Relaxed structures: P-3m1 Sc2C(0001) on Fm-3m MgO(100)

7 cells of Sc2C(0001) on 8 of MgO(100), with [1-100] along [011]; the film is strained by +2.9% and +1.8% in the plane and −0.1% along its normal. The learned potential PET-MAD placed the film on the substrate, for up to three pairs of terminations. DFT then relaxed up to 6 Å on each side of the interface, with the rest of the substrate held and the rest of the film rigid, and the same atoms of each slab alone.

The interface (21 C, 72 Mg, 72 O and 42 Sc atoms), relaxed in r2SCAN+rVV10:
207
Lattice="-5.9181 0 0 -2.9591 -11.8363 0 0 0 46.08" pbc="T T F"
O -7.4 -10.357 6.834
O -4.441 -10.357 6.834
Mg -5.921 -8.878 6.85
Mg -2.962 -8.878 6.85
O -7.4 -7.398 6.834
O -4.441 -7.398 6.834
Mg -5.921 -5.918 6.85
Mg -2.962 -5.918 6.85
O -4.441 -4.439 6.834
O -1.482 -4.439 6.834
Mg -5.921 -2.959 6.85
Mg -2.962 -2.959 6.85
O -4.441 -1.48 6.834
O -1.482 -1.48 6.834
Mg -2.962 0 6.85
Mg -0.003 0 6.85
Mg -7.4 -10.357 8.938
Mg -4.441 -10.357 8.938
Mg -7.4 -7.398 8.938
Mg -4.441 -7.398 8.938
Mg -4.441 -4.439 8.938
Mg -1.482 -4.439 8.938
Mg -4.441 -1.48 8.938
Mg -1.482 -1.48 8.938
O -5.921 -8.878 8.957
O -2.962 -8.878 8.957
O -5.921 -5.919 8.957
O -2.962 -5.919 8.957
O -5.921 -2.96 8.957
O -2.962 -2.96 8.957
O -2.962 -0.001 8.957
O -0.003 -0.001 8.957
O -7.399 -10.357 11.05
O -4.44 -10.357 11.05
Mg -5.92 -8.878 11.033
Mg -2.961 -8.878 11.033
O -7.399 -7.398 11.05
O -4.44 -7.398 11.05
Mg -5.92 -5.919 11.033
Mg -2.961 -5.919 11.033
O -4.44 -4.439 11.05
O -1.481 -4.439 11.05
Mg -5.92 -2.959 11.033
Mg -2.961 -2.959 11.033
O -4.44 -1.48 11.05
O -1.481 -1.48 11.05
Mg -2.961 0 11.033
Mg -0.002 0 11.033
Mg -7.398 -10.357 13.133
Mg -4.439 -10.357 13.133
O -5.918 -8.877 13.133
O -2.959 -8.877 13.133
Mg -7.398 -7.398 13.133
Mg -4.439 -7.398 13.133
O -5.918 -5.918 13.133
O -2.959 -5.918 13.133
Mg -4.439 -4.439 13.133
Mg -1.48 -4.439 13.133
O -5.918 -2.959 13.133
O -2.959 -2.959 13.133
Mg -4.439 -1.48 13.133
Mg -1.48 -1.48 13.133
O -2.959 0 13.133
O 0 0 13.133
O -7.398 -10.357 15.225
O -4.439 -10.357 15.225
Mg -5.918 -8.877 15.225
Mg -2.959 -8.877 15.225
O -7.398 -7.398 15.225
O -4.439 -7.398 15.225
Mg -5.918 -5.918 15.225
Mg -2.959 -5.918 15.225
O -4.439 -4.439 15.225
O -1.48 -4.439 15.225
Mg -5.918 -2.959 15.225
Mg -2.959 -2.959 15.225
O -4.439 -1.48 15.225
O -1.48 -1.48 15.225
Mg -2.959 0 15.225
Mg 0 0 15.225
Mg -7.398 -10.357 17.317
Mg -4.439 -10.357 17.317
O -5.918 -8.877 17.317
O -2.959 -8.877 17.317
Mg -7.398 -7.398 17.317
Mg -4.439 -7.398 17.317
O -5.918 -5.918 17.317
O -2.959 -5.918 17.317
Mg -4.439 -4.439 17.317
Mg -1.48 -4.439 17.317
O -5.918 -2.959 17.317
O -2.959 -2.959 17.317
Mg -4.439 -1.48 17.317
Mg -1.48 -1.48 17.317
O -2.959 0 17.317
O 0 0 17.317
Mg -5.918 -11.835 19.407
Mg -2.959 -11.834 19.408
O -7.399 -10.355 19.427
O -4.436 -10.356 19.421
Mg -5.918 -8.875 19.415
Mg -2.958 -8.875 19.418
O -7.4 -7.398 19.434
O -4.435 -7.398 19.427
Mg -5.918 -5.919 19.417
Mg -2.958 -5.919 19.419
O -4.436 -4.438 19.423
O -1.481 -4.44 19.429
Mg -5.918 -2.961 19.408
Mg -2.959 -2.962 19.41
O -4.438 -1.478 19.419
O -1.479 -1.481 19.42
O -2.962 -11.832 21.521
Mg -4.436 -10.36 21.51
Mg -7.398 -10.347 21.525
O -5.908 -8.885 21.514
Mg -7.401 -7.396 21.544
Mg -4.434 -7.397 21.527
O -5.909 -5.913 21.514
Mg -4.436 -4.435 21.515
Mg -1.481 -4.446 21.531
O -2.964 -2.959 21.529
O -5.912 -2.947 21.506
Mg -4.438 -1.471 21.502
Mg -1.479 -1.49 21.505
O -2.954 -0.01 21.506
O -2.967 -8.881 21.551
O -2.967 -5.915 21.553
Mg -2.962 -11.824 23.595
O -7.355 -10.35 23.649
Mg -5.906 -8.888 23.58
O -7.345 -7.398 23.648
Mg -5.906 -5.91 23.581
O -1.432 -4.441 23.647
Mg -2.966 -2.966 23.623
Mg -5.907 -2.934 23.562
O -1.473 -1.529 23.647
Mg -2.948 -0.026 23.557
O -4.475 -10.431 23.675
Mg -2.976 -8.875 23.682
O -4.488 -7.404 23.663
Mg -2.977 -5.917 23.688
O -4.481 -4.375 23.669
O -4.447 -1.413 23.654
Sc -4.382 -10.697 26.09
Sc -4.349 -7.424 26.096
Sc -4.368 -4.162 26.091
Sc -4.46 -0.766 26.126
Sc -7.486 -9.139 26.23
Sc -1.57 -5.737 26.245
Sc -1.527 -2.308 26.151
C -5.455 -2.422 27.145
C -2.486 -0.612 27.149
C -5.457 -9.104 27.164
C -5.456 -5.765 27.174
C -8.377 -10.86 27.286
C -2.458 -4.032 27.338
C -2.455 -7.44 27.404
Sc -6.406 -10.83 28.497
Sc -6.393 -7.44 28.532
Sc -6.401 -4.049 28.512
Sc -3.465 -2.376 28.513
Sc -0.505 -0.665 28.497
Sc -3.46 -9.13 28.565
Sc -3.461 -5.748 28.577
Sc -8.342 -10.822 31.485
Sc -5.383 -9.131 31.485
Sc -2.424 -7.441 31.485
Sc -5.383 -5.75 31.485
Sc -2.424 -4.059 31.485
Sc -5.383 -2.368 31.485
Sc -2.424 -0.677 31.485
C -6.367 -10.824 32.702
C -3.409 -9.134 32.702
C -6.367 -7.443 32.702
C -3.409 -5.752 32.702
C -6.367 -4.061 32.702
C -3.409 -2.37 32.702
C -0.449 -0.679 32.702
Sc -4.396 -10.825 33.92
Sc -7.355 -9.134 33.92
Sc -4.396 -7.443 33.92
Sc -7.355 -5.752 33.92
Sc -4.396 -4.061 33.92
Sc -1.437 -2.37 33.92
Sc -4.396 -0.679 33.92
Sc -8.336 -10.837 36.923
Sc -5.377 -9.146 36.923
Sc -2.418 -7.455 36.923
Sc -5.377 -5.764 36.923
Sc -2.418 -4.073 36.923
Sc -5.377 -2.382 36.923
Sc -2.418 -0.691 36.923
C -6.362 -10.839 38.182
C -3.403 -9.148 38.182
C -6.362 -7.457 38.182
C -3.403 -5.766 38.182
C -6.362 -4.075 38.182
C -3.403 -2.384 38.182
C -0.444 -0.693 38.182
Sc -4.391 -10.84 39.306
Sc -7.35 -9.149 39.306
Sc -4.391 -7.458 39.306
Sc -7.35 -5.768 39.306
Sc -4.391 -4.077 39.306
Sc -1.432 -2.386 39.306
Sc -4.391 -0.695 39.306

The strained slab of P-3m1 Sc2C(0001) alone (21 C and 42 Sc atoms), relaxed in r2SCAN+rVV10:
63
Lattice="-5.9181 0 0 -2.9591 -11.8363 0 0 0 26.88" pbc="T T F"
Sc -4.438 -10.815 6.872
Sc -7.397 -9.124 6.872
Sc -4.438 -7.434 6.872
Sc -1.479 -5.743 6.872
Sc -4.438 -4.052 6.872
Sc -1.479 -2.361 6.872
Sc -4.438 -0.67 6.872
C -8.386 -10.815 7.923
C -5.426 -9.124 7.923
C -2.467 -7.433 7.923
C -5.426 -5.742 7.923
C -2.467 -4.051 7.923
C -5.426 -2.36 7.923
C -2.467 -0.669 7.923
Sc -6.41 -10.815 9.253
Sc -3.451 -9.124 9.253
Sc -6.41 -7.434 9.253
Sc -3.451 -5.743 9.253
Sc -6.41 -4.052 9.253
Sc -3.45 -2.361 9.253
Sc -0.491 -0.67 9.253
Sc -8.359 -10.816 12.208
Sc -5.4 -9.125 12.208
Sc -2.441 -7.434 12.208
Sc -5.4 -5.743 12.208
Sc -2.441 -4.052 12.208
Sc -5.4 -2.361 12.208
Sc -2.441 -0.67 12.208
C -6.385 -10.818 13.425
C -3.426 -9.127 13.425
C -6.385 -7.436 13.425
C -3.426 -5.745 13.425
C -6.385 -4.054 13.425
C -3.426 -2.363 13.425
C -0.466 -0.672 13.425
Sc -4.413 -10.818 14.643
Sc -7.372 -9.127 14.643
Sc -4.413 -7.436 14.643
Sc -1.454 -5.745 14.643
Sc -4.413 -4.054 14.643
Sc -1.454 -2.363 14.643
Sc -4.413 -0.672 14.643
Sc -8.353 -10.83 17.646
Sc -5.394 -9.139 17.646
Sc -2.435 -7.448 17.646
Sc -5.394 -5.757 17.646
Sc -2.435 -4.066 17.646
Sc -5.394 -2.376 17.646
Sc -2.435 -0.685 17.646
C -6.379 -10.832 18.905
C -3.42 -9.141 18.905
C -6.379 -7.45 18.905
C -3.42 -5.759 18.905
C -6.379 -4.068 18.905
C -3.42 -2.377 18.905
C -0.461 -0.687 18.905
Sc -4.408 -10.833 20.029
Sc -7.367 -9.143 20.029
Sc -4.408 -7.452 20.029
Sc -1.449 -5.761 20.029
Sc -4.408 -4.07 20.029
Sc -1.449 -2.379 20.029
Sc -4.408 -0.688 20.029
